Relaxed structures from a DFT study of the reaction O-H* + Hf(NEtMe)4 → O-Hf(NEtMe)3* + HNEtMe (first ligand exchange) on hydroxylated hexagonal La2O3(0001), with 10.0 OH per nm²

They can include metastable forms and reference structures, such as a clean host or a free molecule. Learned potentials proposed many of the starting structures, and made any amorphous part.

A slab (H12La36O60), relaxed in r2SCAN+rVV10 with the first 45 atoms held:
108
Lattice="11.7859 0 0 -5.893 10.2069 0 0 0 32.5" pbc="T T F"
O 1.963 1.134 6
O 5.891 1.134 6
O 9.82 1.134 6
O -0.001 4.536 6
O 3.927 4.536 6
O 7.856 4.536 6
O -1.966 7.938 6
O 1.963 7.938 6
O 5.891 7.938 6
La -0.001 2.267 6.603
La 3.928 2.267 6.603
La 7.856 2.267 6.603
La -1.965 5.67 6.603
La 1.963 5.67 6.603
La 5.892 5.67 6.603
La -3.93 9.072 6.603
La -0.001 9.072 6.603
La 3.928 9.072 6.603
O 3.926 0 8.106
O 7.855 0 8.106
O 11.784 0 8.106
O 1.962 3.402 8.106
O 5.891 3.402 8.106
O 9.82 3.402 8.106
O -0.002 6.805 8.106
O 3.926 6.805 8.106
O 7.855 6.805 8.106
La 1.96 1.131 9.585
La 5.888 1.131 9.585
La 9.817 1.131 9.585
La -0.005 4.533 9.585
La 3.924 4.533 9.585
La 7.853 4.533 9.585
La -1.969 7.936 9.585
La 1.96 7.936 9.585
La 5.888 7.936 9.585
O -0.004 2.265 10.241
O 3.924 2.265 10.241
O 7.853 2.265 10.241
O -1.968 5.668 10.241
O 1.96 5.668 10.241
O 5.889 5.668 10.241
O -3.933 9.07 10.241
O -0.004 9.07 10.241
O 3.924 9.07 10.241
O 5.879 1.048 12.011
O 1.891 1.157 12.039
O 9.89 1.182 12.045
O 5.885 7.936 11.964
O 3.972 4.57 12.109
O 7.78 4.575 12.082
O -1.914 7.878 12.121
O 1.942 7.905 12.13
O -0.001 4.56 12.257
La 3.905 2.211 12.678
La 7.85 2.221 12.685
La 5.887 5.784 12.736
La -3.961 9.073 12.747
La 0 9.073 12.661
La 3.987 9.115 12.747
La 0 2.248 12.798
La -2.065 5.631 12.752
La 2.041 5.644 12.752
O 5.844 2.774 14.211
O 6.039 9.87 14.246
O 2.482 3.172 14.328
O 9.17 3.262 14.346
O -4.043 7.139 14.308
O 4.043 7.298 14.324
O 3.634 0.13 14.41
O 8.144 0.248 14.394
H 5.876 3.648 14.676
O 0.047 8.665 14.993
O 1.741 5.795 15.142
O -1.666 5.852 15.125
O 5.84 5.191 15.234
O -0.106 2.36 15.336
La 1.917 1.277 15.696
La 5.897 7.826 15.746
La 5.894 0.773 15.763
La 8.059 4.728 15.817
La 9.62 1.423 15.86
La 3.683 4.565 15.864
La -1.995 8.012 15.92
La 2.11 7.99 15.893
La -0.002 4.627 16.167
O 4.15 2.237 16.713
O 7.393 2.507 16.731
O 4.345 9.448 16.792
O -4.082 9.395 16.898
O 3.901 6.596 17.233
O 7.925 6.663 17.323
O 0.069 6.878 17.281
O 1.842 3.539 17.4
O -1.912 3.628 17.39
O 1.683 9.914 17.395
H 7.501 2.231 17.648
H 3.836 9.393 17.61
O -1.122 9.655 17.562
H 4.013 2.231 17.665
H -4.084 8.897 17.72
H 0.95 9.765 18.01
H -1.875 10.076 17.985
H -0.036 7.358 18.107
H 3.894 6.717 18.186
H 9.63 3.607 18.318
H 7.973 6.553 18.277
H 1.914 3.481 18.355

A slab (C12H44HfLa36N4O60), relaxed in r2SCAN+rVV10 with the first 45 atoms held:
157
Lattice="11.7859 0 0 -5.893 10.2069 0 0 0 32.5" pbc="T T F"
O 1.963 1.134 6
O 5.891 1.134 6
O 9.82 1.134 6
O -0.001 4.536 6
O 3.927 4.536 6
O 7.856 4.536 6
O -1.966 7.938 6
O 1.963 7.938 6
O 5.891 7.938 6
La -0.001 2.267 6.603
La 3.928 2.267 6.603
La 7.856 2.267 6.603
La -1.965 5.67 6.603
La 1.963 5.67 6.603
La 5.892 5.67 6.603
La -3.93 9.072 6.603
La -0.001 9.072 6.603
La 3.928 9.072 6.603
O 3.926 0 8.106
O 7.855 0 8.106
O 11.784 0 8.106
O 1.962 3.402 8.106
O 5.891 3.402 8.106
O 9.82 3.402 8.106
O -0.002 6.805 8.106
O 3.926 6.805 8.106
O 7.855 6.805 8.106
La 1.96 1.131 9.585
La 5.888 1.131 9.585
La 9.817 1.131 9.585
La -0.005 4.533 9.585
La 3.924 4.533 9.585
La 7.853 4.533 9.585
La -1.969 7.936 9.585
La 1.96 7.936 9.585
La 5.888 7.936 9.585
O -0.004 2.265 10.241
O 3.924 2.265 10.241
O 7.853 2.265 10.241
O -1.968 5.668 10.241
O 1.96 5.668 10.241
O 5.889 5.668 10.241
O -3.933 9.07 10.241
O -0.004 9.07 10.241
O 3.924 9.07 10.241
O 5.881 1.057 12.026
O 1.887 1.169 12.036
O 9.893 1.167 12.034
O 5.893 7.924 11.955
O 3.983 4.564 12.103
O 7.801 4.564 12.097
O -1.933 7.902 12.117
O 1.92 7.905 12.117
O -0.006 4.55 12.266
La 3.895 2.221 12.692
La 7.877 2.214 12.684
La -2.053 5.646 12.735
La 2.042 5.651 12.726
La 5.893 5.776 12.724
La -0.006 9.078 12.654
La 3.983 9.097 12.745
La -0.002 2.229 12.833
La -3.99 9.096 12.755
O 5.901 2.816 14.186
O 5.872 9.871 14.184
O 9.32 3.211 14.315
O -4.038 7.187 14.304
O 4.042 7.161 14.277
O 3.585 0.219 14.42
O 8.163 0.198 14.408
O 2.482 3.224 14.354
H 5.893 3.669 14.687
O -0.04 8.737 14.996
O -1.681 5.843 15.113
O 1.652 5.877 15.076
O 5.894 5.212 15.262
O 0.037 2.325 15.449
La 5.876 7.783 15.73
La 5.874 0.819 15.759
La 9.74 1.36 15.817
La 3.694 4.722 15.756
La 8.101 4.67 15.809
La 2.08 1.319 15.86
La -2.053 8.012 15.931
La 2.044 8.055 15.88
La -0.004 4.634 16.076
O 7.528 2.408 16.674
O 4.158 2.454 16.668
O -4.211 9.308 16.737
O 4.274 9.381 16.777
O 0.01 6.905 17.222
O 3.698 6.649 17.253
O 7.92 6.599 17.291
O -1.887 3.68 17.363
O 1.502 9.87 17.433
O -1.359 9.816 17.463
H 7.627 2.1 17.583
H 4.301 2.521 17.632
H -4.131 9.039 17.657
H 3.931 9.194 17.658
O 1.976 4.208 17.819
H 6.209 3.95 18.001
H 2.02 5.164 17.992
H 0.742 9.644 17.989
H 4.018 0.063 18.134
H 0.117 2.524 18.141
H -0.021 7.222 18.129
H 0.159 0.747 18.168
H 3.522 6.519 18.202
H -2.081 3.616 18.301
H 7.929 6.537 18.25
H 4.986 5.102 18.557
C 0.372 1.662 18.754
H 5.974 1.488 18.854
C 5.637 4.285 18.879
N 1.757 1.738 19.176
H -3.607 9.893 19.214
N 4.857 3.191 19.442
H -0.343 1.652 19.594
H 6.345 4.716 19.6
H 0.636 5.828 19.554
Hf 2.842 3.499 19.731
C 5.671 2.022 19.769
H 1.47 7.372 19.754
H 4.818 7.418 19.762
C 2.161 0.54 19.907
H 7.655 2.895 20.013
N 2.673 5.619 20.026
C 1.416 6.336 20.13
H 3.157 0.714 20.331
H 5.05 1.317 20.33
C 6.928 2.312 20.583
H 3.463 8.229 20.559
C 4.235 7.466 20.687
H -5.617 9.946 20.653
H 7.407 1.372 20.862
C 1.24 0.081 21.034
C 3.626 6.102 21.019
H 4.443 5.375 21.116
H 1.065 6.398 21.174
H 6.696 2.867 21.495
H 0.61 3.631 21.454
H 4.9 7.798 21.489
H -4.196 9.452 21.568
H 1.07 0.888 21.746
N 2.636 3.16 21.756
H 3.152 6.153 22.015
H 4.625 3.077 22.332
C 1.324 3.472 22.276
C 3.634 2.996 22.791
H 3.69 0.83 22.85
H 0.891 2.676 22.9
H 1.327 4.393 22.882
C 3.548 1.666 23.539
H 3.565 3.821 23.522
H 2.576 1.54 24.02
H 4.313 1.606 24.316

A slab (C12H44HfLa36N4O60), relaxed in r2SCAN+rVV10 with the first 45 atoms held:
157
Lattice="11.7859 0 0 -5.893 10.2069 0 0 0 32.5" pbc="T T F"
O 1.963 1.134 6
O 5.891 1.134 6
O 9.82 1.134 6
O -0.001 4.536 6
O 3.927 4.536 6
O 7.856 4.536 6
O -1.966 7.938 6
O 1.963 7.938 6
O 5.891 7.938 6
La -0.001 2.267 6.603
La 3.928 2.267 6.603
La 7.856 2.267 6.603
La -1.965 5.67 6.603
La 1.963 5.67 6.603
La 5.892 5.67 6.603
La -3.93 9.072 6.603
La -0.001 9.072 6.603
La 3.928 9.072 6.603
O 3.926 0 8.106
O 7.855 0 8.106
O 11.784 0 8.106
O 1.962 3.402 8.106
O 5.891 3.402 8.106
O 9.82 3.402 8.106
O -0.002 6.805 8.106
O 3.926 6.805 8.106
O 7.855 6.805 8.106
La 1.96 1.131 9.585
La 5.888 1.131 9.585
La 9.817 1.131 9.585
La -0.005 4.533 9.585
La 3.924 4.533 9.585
La 7.853 4.533 9.585
La -1.969 7.936 9.585
La 1.96 7.936 9.585
La 5.888 7.936 9.585
O -0.004 2.265 10.241
O 3.924 2.265 10.241
O 7.853 2.265 10.241
O -1.968 5.668 10.241
O 1.96 5.668 10.241
O 5.889 5.668 10.241
O -3.933 9.07 10.241
O -0.004 9.07 10.241
O 3.924 9.07 10.241
O 5.872 1.056 12.015
O 1.885 1.161 12.038
O 9.896 1.177 12.04
O 5.89 7.932 11.96
O 3.97 4.569 12.103
O 7.784 4.567 12.09
O -1.91 7.876 12.106
O 1.94 7.914 12.135
O -0.001 4.553 12.257
La 3.893 2.221 12.68
La 7.857 2.213 12.685
La -2.06 5.635 12.742
La 2.042 5.647 12.748
La 5.885 5.779 12.731
La -3.953 9.066 12.736
La -0.007 9.08 12.661
La 3.995 9.112 12.742
La -0.003 2.246 12.812
O 5.85 2.802 14.199
O 6.074 9.888 14.23
O 2.445 3.188 14.337
O 9.229 3.231 14.327
O -4.022 7.097 14.291
O 4.053 7.274 14.286
O 3.627 0.144 14.369
O 8.143 0.241 14.396
H 5.865 3.668 14.679
O 0.012 8.694 14.999
O -1.616 5.832 15.117
O 1.727 5.822 15.125
O 5.828 5.2 15.254
O -0.074 2.351 15.441
La 1.916 1.191 15.668
La 5.9 7.778 15.747
La 5.849 0.799 15.757
La 8.071 4.724 15.776
La 9.607 1.431 15.886
La 3.676 4.59 15.86
La 2.101 8.035 15.852
La -1.989 7.978 15.961
La 0.02 4.626 16.138
O 3.992 2.256 16.688
O 7.374 2.517 16.699
O 4.347 9.438 16.729
O -4.11 9.282 16.803
O 3.847 6.684 17.184
O 7.936 6.57 17.314
O 0.09 6.883 17.269
O -1.943 3.676 17.354
O 1.672 9.949 17.363
O -1.204 9.717 17.506
H 7.482 2.268 17.624
H 3.896 9.35 17.578
H 4.061 2.361 17.657
H -4.052 9.095 17.745
O 2.035 4.05 17.845
H 4.013 0.052 17.924
H 5.759 3.979 17.996
H 0.98 9.779 18.017
H -0.127 0.791 18.094
H 3.78 6.817 18.134
H 0.046 7.198 18.177
H 0.084 2.545 18.264
H 9.576 3.705 18.276
H 1.882 4.908 18.294
H 7.948 6.587 18.275
H 4.457 4.989 18.657
C 0.137 1.599 18.799
H 5.749 1.452 18.851
C 5.202 4.235 18.915
N 1.455 1.381 19.374
H -0.245 4.429 19.384
H -4.946 9.56 19.39
N 4.558 3.075 19.502
H -0.662 1.61 19.565
H 5.913 4.728 19.593
H -2.45 9.584 19.706
C 5.488 1.985 19.782
H 7.414 3.017 19.821
Hf 2.515 3.128 19.875
C 1.417 0.095 20.062
H -0.271 6.047 20.084
C 0.115 5.024 20.23
N 1.562 4.997 20.313
H 4.973 1.249 20.404
H 3.763 6.66 20.433
C 6.796 2.384 20.463
C -3.14 9.763 20.535
H 7.373 1.485 20.691
H 0.725 0.153 20.921
H -0.382 4.634 21.138
H -3.288 8.812 21.055
H 3.22 0.251 21.233
C 3.506 6.117 21.348
H 6.625 2.927 21.394
H 4.085 5.19 21.366
C 2.014 5.838 21.407
H 1.474 6.799 21.37
H 0.637 2.392 21.817
N 2.703 2.668 21.884
H 3.825 6.722 22.199
H 4.701 3.115 22.266
H 1.77 5.397 22.389
C 1.432 2.488 22.572
C 3.806 2.806 22.804
H 1.643 0.363 23
H 1.183 3.39 23.159
H 4.046 1.871 23.332
C 1.357 1.283 23.511
H 3.603 3.565 23.579
H 0.34 1.165 23.889
H 2.016 1.41 24.372

A slab (C12H44HfLa36N4O60), relaxed in r2SCAN+rVV10 with the first 45 atoms held:
157
Lattice="11.7859 0 0 -5.893 10.2069 0 0 0 32.5" pbc="T T F"
O 1.963 1.134 6
O 5.892 1.134 6
O 9.82 1.134 6
O -0.001 4.536 6
O 3.927 4.536 6
O 7.856 4.536 6
O -1.966 7.938 6
O 1.963 7.938 6
O 5.892 7.938 6
La -0.001 2.267 6.603
La 3.928 2.267 6.603
La 7.856 2.267 6.603
La -1.965 5.67 6.603
La 1.963 5.67 6.603
La 5.892 5.67 6.603
La -3.93 9.072 6.603
La -0.001 9.072 6.603
La 3.928 9.072 6.603
O 3.926 0 8.106
O 7.855 0 8.106
O 11.784 0 8.106
O 1.962 3.402 8.106
O 5.891 3.402 8.106
O 9.82 3.402 8.106
O -0.002 6.805 8.106
O 3.926 6.805 8.106
O 7.855 6.805 8.106
La 1.96 1.131 9.585
La 5.888 1.131 9.585
La 9.817 1.131 9.585
La -0.005 4.533 9.585
La 3.924 4.533 9.585
La 7.853 4.533 9.585
La -1.969 7.936 9.585
La 1.96 7.936 9.585
La 5.888 7.936 9.585
O -0.004 2.265 10.241
O 3.924 2.265 10.241
O 7.853 2.265 10.241
O -1.968 5.668 10.241
O 1.96 5.668 10.241
O 5.889 5.668 10.241
O -3.933 9.07 10.241
O -0.004 9.07 10.241
O 3.924 9.07 10.241
O 5.891 1.044 12.023
O 1.889 1.167 12.045
O 9.88 1.162 12.046
O 5.894 7.933 11.953
O 3.986 4.57 12.08
O 7.796 4.571 12.091
O -1.933 7.901 12.125
O 1.919 7.901 12.126
O -0.002 4.563 12.269
La 3.908 2.224 12.671
La 7.868 2.225 12.676
La -2.057 5.642 12.748
La 5.883 5.782 12.735
La -0.007 9.067 12.662
La 3.981 9.084 12.749
La -0.009 2.241 12.801
La 2.061 5.645 12.75
La -3.991 9.093 12.755
O 5.882 2.806 14.183
O 4.058 7.155 14.25
O 5.874 9.853 14.199
O 2.541 3.238 14.334
O 9.262 3.227 14.323
O -4.043 7.221 14.322
O 8.098 0.221 14.448
O 3.674 0.258 14.416
H 5.891 3.673 14.671
O -0.017 8.705 15.036
O -1.707 5.844 15.123
O 1.706 5.855 15.13
O 5.908 5.183 15.247
O 0.015 2.337 15.331
La 5.873 0.815 15.669
La 5.871 7.813 15.738
La 2.063 1.39 15.8
La 9.76 1.353 15.789
La 3.707 4.68 15.831
La 8.093 4.654 15.835
La 2.03 7.996 15.949
La -2.055 7.987 15.962
La -0.002 4.627 16.129
O 7.538 2.314 16.69
O 4.297 2.408 16.715
O 4.111 9.329 16.714
O -4.229 9.409 16.822
O 3.888 6.59 17.245
O -0.038 6.858 17.236
O 7.913 6.624 17.291
O 1.856 3.543 17.362
O -1.893 3.617 17.367
O -1.261 9.786 17.46
H 7.595 2.361 17.649
H 4.271 2.348 17.675
H -4.127 9.12 17.735
H 3.962 9.255 17.692
H 0.398 9.365 17.925
O 1.382 9.417 17.974
H 3.899 6.982 18.122
H 0.144 7.144 18.149
H -1.968 3.535 18.322
H 2.053 3.537 18.302
H 7.938 6.601 18.252
H -1.628 10.18 18.254
H 10.605 0.998 18.496
H 6.279 1.249 18.646
H 8.839 1.11 18.728
H 1.527 5.564 19.031
C 9.772 0.777 19.195
H 5.875 9.374 19.22
H -1.699 8.309 19.541
N 3.815 9.572 19.52
H 5.141 7.034 19.58
C 6.113 1.572 19.671
H -0.847 5.975 19.738
H 5.04 1.827 19.778
H 6.662 2.517 19.826
H 2.752 6.576 19.798
C 1.731 6.185 19.917
C 5.125 9.171 20.011
H 9.955 1.42 20.076
N 0.776 7.263 20.064
Hf 1.78 9.093 20.114
C 5.233 7.717 20.431
C -0.522 6.753 20.455
C -1.582 7.836 20.52
N 6.494 0.524 20.589
H 1.76 5.525 20.8
H -2.543 7.415 20.826
H 6.21 7.532 20.884
H 5.429 9.806 20.86
H 4.464 7.467 21.164
H -1.308 8.614 21.237
H -0.454 6.243 21.434
C 5.982 0.809 21.926
H 4.879 0.872 21.887
H 6.171 2.985 22.004
H 9.417 0.253 22.072
N 2.39 8.716 22.086
H 1.401 6.907 22.431
C 6.515 2.101 22.543
H 7.608 2.103 22.538
H 0.34 10.173 22.572
C 3.357 9.596 22.727
H 4.335 9.087 22.821
C 2.059 7.602 22.947
H 2.959 7.046 23.269
H 6.178 2.198 23.577
H 1.542 7.911 23.868
H 7.87 0.332 24.128
C 2.977 10.106 24.119
H 9.576 0.669 24.437
H 3.007 9.308 24.862

A slab (H12La36O60), relaxed in r2SCAN+rVV10 with the first 45 atoms held:
108
Lattice="11.7859 0 0 -5.893 10.2069 0 0 0 32.5" pbc="T T F"
O 1.963 1.134 6
O 5.892 1.134 6
O 9.82 1.134 6
O -0.001 4.536 6
O 3.927 4.536 6
O 7.856 4.536 6
O -1.966 7.938 6
O 1.963 7.938 6
O 5.892 7.938 6
La -0.001 2.267 6.603
La 3.928 2.267 6.603
La 7.856 2.267 6.603
La -1.965 5.67 6.603
La 1.963 5.67 6.603
La 5.892 5.67 6.603
La -3.93 9.072 6.603
La -0.001 9.072 6.603
La 3.928 9.072 6.603
O 3.926 0 8.106
O 7.855 0 8.106
O 11.784 0 8.106
O 1.962 3.402 8.106
O 5.891 3.402 8.106
O 9.82 3.402 8.106
O -0.002 6.805 8.106
O 3.926 6.805 8.106
O 7.855 6.805 8.106
La 1.96 1.131 9.585
La 5.888 1.131 9.585
La 9.817 1.131 9.585
La -0.005 4.533 9.585
La 3.924 4.533 9.585
La 7.853 4.533 9.585
La -1.969 7.936 9.585
La 1.96 7.936 9.585
La 5.888 7.936 9.585
O -0.004 2.265 10.241
O 3.924 2.265 10.241
O 7.853 2.265 10.241
O -1.968 5.668 10.241
O 1.96 5.668 10.241
O 5.889 5.668 10.241
O -3.933 9.07 10.241
O -0.004 9.07 10.241
O 3.924 9.07 10.241
O 5.898 1.049 12.011
O 1.887 1.181 12.046
O 9.886 1.157 12.039
O 5.892 7.936 11.963
O 3.998 4.574 12.081
O 7.805 4.57 12.11
O -1.952 7.906 12.132
O 1.904 7.878 12.122
O -0.005 4.561 12.255
La 3.926 2.221 12.685
La 7.872 2.212 12.677
La -2.049 5.643 12.749
La 5.89 5.784 12.735
La -3.997 9.114 12.746
La -0.009 9.073 12.66
La 3.951 9.072 12.746
La -0.01 2.249 12.797
La 2.057 5.631 12.752
O 5.935 2.776 14.211
O 5.735 9.869 14.246
O 9.304 3.175 14.321
O 2.607 3.264 14.346
O 4.034 7.138 14.307
O -4.056 7.296 14.325
O 8.144 0.13 14.407
O 3.634 0.253 14.395
H 5.899 3.651 14.677
O -0.057 8.67 14.994
O -1.749 5.798 15.137
O 1.655 5.854 15.127
O 5.934 5.191 15.235
O 0.099 2.358 15.338
La 9.861 1.274 15.69
La 5.878 7.824 15.747
La 5.883 0.776 15.765
La 3.717 4.73 15.818
La 2.16 1.424 15.862
La 8.094 4.567 15.855
La -2.12 7.992 15.893
La 1.984 8.014 15.921
La -0.009 4.626 16.163
O 7.633 2.236 16.707
O 4.383 2.51 16.733
O -4.35 9.445 16.787
O 4.07 9.396 16.895
O 7.88 6.593 17.231
O 3.856 6.665 17.322
O -0.088 6.878 17.28
O -1.86 3.546 17.404
O 1.901 3.632 17.39
O -1.693 9.915 17.393
H -3.842 9.386 17.606
O 1.108 9.652 17.563
H 4.279 2.238 17.651
H 7.81 2.255 17.652
H 4.069 8.907 17.723
H -0.956 9.765 18.003
H 1.85 10.088 17.991
H 0.019 7.358 18.107
H 7.904 6.7 18.185
H 2.145 3.607 18.319
H 3.81 6.56 18.276
H -1.904 3.512 18.363

A slab (C9H35HfLa36N3O60), relaxed in r2SCAN+rVV10 with the first 45 atoms held:
144
Lattice="11.7859 0 0 -5.893 10.2069 0 0 0 32.5" pbc="T T F"
O 1.963 1.134 6
O 5.891 1.134 6
O 9.82 1.134 6
O -0.001 4.536 6
O 3.927 4.536 6
O 7.856 4.536 6
O -1.966 7.938 6
O 1.963 7.938 6
O 5.891 7.938 6
La -0.001 2.267 6.603
La 3.928 2.267 6.603
La 7.856 2.267 6.603
La -1.965 5.67 6.603
La 1.963 5.67 6.603
La 5.892 5.67 6.603
La -3.93 9.072 6.603
La -0.001 9.072 6.603
La 3.928 9.072 6.603
O 3.926 0 8.106
O 7.855 0 8.106
O 11.784 0 8.106
O 1.962 3.402 8.106
O 5.891 3.402 8.106
O 9.82 3.402 8.106
O -0.002 6.805 8.106
O 3.926 6.805 8.106
O 7.855 6.805 8.106
La 1.96 1.131 9.585
La 5.888 1.131 9.585
La 9.817 1.131 9.585
La -0.005 4.533 9.585
La 3.924 4.533 9.585
La 7.853 4.533 9.585
La -1.969 7.936 9.585
La 1.96 7.936 9.585
La 5.888 7.936 9.585
O -0.004 2.265 10.241
O 3.924 2.265 10.241
O 7.853 2.265 10.241
O -1.968 5.668 10.241
O 1.96 5.668 10.241
O 5.889 5.668 10.241
O -3.933 9.07 10.241
O -0.004 9.07 10.241
O 3.924 9.07 10.241
O 5.904 1.047 12.023
O 1.883 1.18 12.046
O 9.888 1.158 12.044
O 5.891 7.928 11.969
O 3.997 4.582 12.074
O 7.813 4.578 12.103
O -1.956 7.901 12.122
O 1.906 7.879 12.125
O -0.015 4.56 12.261
La -0.017 9.064 12.647
La 3.923 2.228 12.676
La 7.88 2.224 12.675
La 2.05 5.625 12.745
La 5.894 5.773 12.734
La -0.007 2.247 12.809
La -2.052 5.649 12.778
La -3.994 9.113 12.751
La 3.955 9.077 12.75
O 5.923 2.827 14.165
O 5.748 9.849 14.242
O 9.274 3.178 14.349
O 2.607 3.267 14.338
O 4.017 7.146 14.323
O -4.041 7.323 14.344
O 8.133 0.148 14.429
O 3.661 0.28 14.387
H 5.908 3.682 14.666
O -0.051 8.66 14.978
O 1.645 5.84 15.111
O 5.948 5.214 15.247
O -1.765 5.8 15.173
O 0.101 2.349 15.338
La 5.904 0.796 15.658
La 9.849 1.308 15.739
La 5.889 7.834 15.731
La 3.724 4.743 15.81
La 2.177 1.443 15.863
La 8.092 4.56 15.921
La 1.983 7.98 15.889
La -2.089 8.01 15.956
La -0.011 4.627 16.196
O 7.61 2.23 16.738
O 4.407 2.518 16.673
O -4.29 9.434 16.761
O 4.042 9.423 16.948
O -0.023 6.903 17.236
O 7.907 6.615 17.282
O 3.846 6.689 17.321
O -1.804 3.51 17.386
O 1.943 3.649 17.38
O -1.434 9.941 17.394
H 4.374 2.379 17.626
O 1.252 9.662 17.641
H 7.323 2.086 17.664
H 4.071 8.811 17.692
H -4.067 9.287 17.686
H 2.127 10.038 17.803
H 7.869 6.654 18.242
H -0.038 7.233 18.151
H 9.643 3.273 18.254
H 2.133 3.541 18.316
H 3.74 6.531 18.263
H 2.543 0.873 18.678
Hf -0.405 9.965 19.037
H -1.716 6.052 19.204
H 8.56 0.87 19.321
H 6.317 3.655 19.332
N 6.575 1.551 19.501
H 0.427 0.221 19.742
H 4.846 2.728 19.699
H 1.476 6.598 19.713
H 2.079 8.254 19.667
C 2.531 0.782 19.771
H 8.404 2.55 19.811
H -4.342 9.054 19.801
C 7.96 1.546 19.948
C 5.92 2.786 19.891
N 0.006 8.134 19.989
N 3.835 0.332 20.184
H 2.32 1.793 20.171
H -0.419 5.35 20.168
C -1.304 5.99 20.215
C 1.348 7.602 20.154
C -4.523 10.071 20.165
C -0.976 7.381 20.763
H -1.898 7.968 20.802
H -2.035 5.491 20.858
H 6.032 3.021 20.96
H 1.623 7.525 21.218
H -4.639 10.014 21.249
C 8.151 1.128 21.406
H 7.809 0.101 21.551
C 4.04 0.477 21.612
H 9.202 1.185 21.7
H -0.624 7.274 21.803
H 5.069 0.212 21.877
H 3.872 1.514 21.949
H 7.578 1.771 22.078
H -2.51 10.039 22.213

A slab (C9H35HfLa36N3O60), relaxed in r2SCAN+rVV10 with the first 45 atoms held:
144
Lattice="11.7859 0 0 -5.893 10.2069 0 0 0 32.5" pbc="T T F"
O 1.963 1.134 6
O 5.891 1.134 6
O 9.82 1.134 6
O -0.001 4.536 6
O 3.927 4.536 6
O 7.856 4.536 6
O -1.966 7.938 6
O 1.963 7.938 6
O 5.891 7.938 6
La -0.001 2.267 6.603
La 3.928 2.267 6.603
La 7.856 2.267 6.603
La -1.965 5.67 6.603
La 1.963 5.67 6.603
La 5.892 5.67 6.603
La -3.93 9.072 6.603
La -0.001 9.072 6.603
La 3.928 9.072 6.603
O 3.926 0 8.106
O 7.855 0 8.106
O 11.784 0 8.106
O 1.962 3.402 8.106
O 5.891 3.402 8.106
O 9.82 3.402 8.106
O -0.002 6.805 8.106
O 3.926 6.805 8.106
O 7.855 6.805 8.106
La 1.96 1.131 9.585
La 5.888 1.131 9.585
La 9.817 1.131 9.585
La -0.005 4.533 9.585
La 3.924 4.533 9.585
La 7.853 4.533 9.585
La -1.969 7.936 9.585
La 1.96 7.936 9.585
La 5.888 7.936 9.585
O -0.004 2.265 10.241
O 3.924 2.265 10.241
O 7.853 2.265 10.241
O -1.968 5.668 10.241
O 1.96 5.668 10.241
O 5.889 5.668 10.241
O -3.933 9.07 10.241
O -0.004 9.07 10.241
O 3.924 9.07 10.241
O 5.902 1.044 12.022
O 1.886 1.181 12.046
O 9.888 1.159 12.044
O 5.891 7.93 11.968
O 3.997 4.579 12.073
O 7.812 4.579 12.104
O -1.954 7.899 12.12
O 1.906 7.879 12.127
O -0.017 4.562 12.262
La -0.018 9.062 12.649
La 3.924 2.227 12.676
La 7.877 2.223 12.673
La 2.05 5.623 12.744
La 5.893 5.775 12.731
La 3.957 9.078 12.747
La -0.006 2.248 12.806
La -2.054 5.651 12.784
La -3.993 9.113 12.753
O 5.925 2.817 14.168
O 5.76 9.859 14.239
O 9.272 3.184 14.343
O 2.607 3.263 14.337
O 4.014 7.152 14.321
O -4.04 7.326 14.342
O 8.129 0.143 14.421
O 3.659 0.273 14.399
H 5.902 3.68 14.658
O -0.061 8.65 14.987
O 1.643 5.834 15.108
O 5.936 5.206 15.23
O -1.772 5.809 15.19
O 0.095 2.357 15.334
La 5.904 0.792 15.66
La 9.846 1.311 15.729
La 5.893 7.833 15.731
La 3.72 4.735 15.814
La 2.164 1.439 15.858
La 8.081 4.554 15.916
La 1.989 7.976 15.875
La -2.087 8.009 15.982
La -0.016 4.632 16.201
O 7.618 2.228 16.736
O 4.401 2.506 16.67
O -4.284 9.434 16.786
O 4.05 9.427 16.938
O 7.833 6.61 17.249
O 3.843 6.692 17.314
O -0.013 6.888 17.271
O -1.808 3.52 17.388
O 1.941 3.634 17.371
O -1.412 9.945 17.439
H 4.325 2.341 17.616
O 1.274 9.676 17.604
H 7.342 2.069 17.666
H 4.068 8.811 17.679
H -4.066 9.291 17.713
H 2.152 10.048 17.754
H 9.612 3.242 18.232
H 7.785 6.667 18.207
H 0.051 7.247 18.176
H 2.079 3.56 18.319
H 3.733 6.55 18.259
H 2.505 0.708 18.831
H -2.092 6.794 19.099
Hf -0.343 9.983 19.053
H 8.621 0.768 19.371
H 6.57 3.673 19.428
N 6.677 1.556 19.487
H 5.012 2.834 19.545
H 8.548 2.489 19.73
H 2.201 8.602 19.758
C 2.582 0.706 19.924
C 8.057 1.519 19.943
C 6.05 2.805 19.877
H 1.841 6.87 19.867
N 0.15 8.148 19.97
H 1.114 2.3 20.053
C -2.108 7.142 20.135
H 2.801 2.854 20.187
C 1.548 7.869 20.241
H -2.572 8.132 20.172
N 3.938 0.348 20.257
H -4.025 10.143 20.286
C 2.1 2.057 20.459
H -0.246 6.185 20.577
H -2.718 6.448 20.718
C -0.689 7.192 20.674
H 6.032 2.972 20.964
H 1.777 7.883 21.319
C 8.236 1.217 21.432
H 2.018 2.059 21.546
H 7.833 0.229 21.669
C 4.167 0.309 21.689
H 9.292 1.233 21.711
H -0.707 7.406 21.757
H -0.73 10.113 21.902
H 7.715 1.949 22.049
H 4.112 1.296 22.171
H -2.454 9.863 22.201
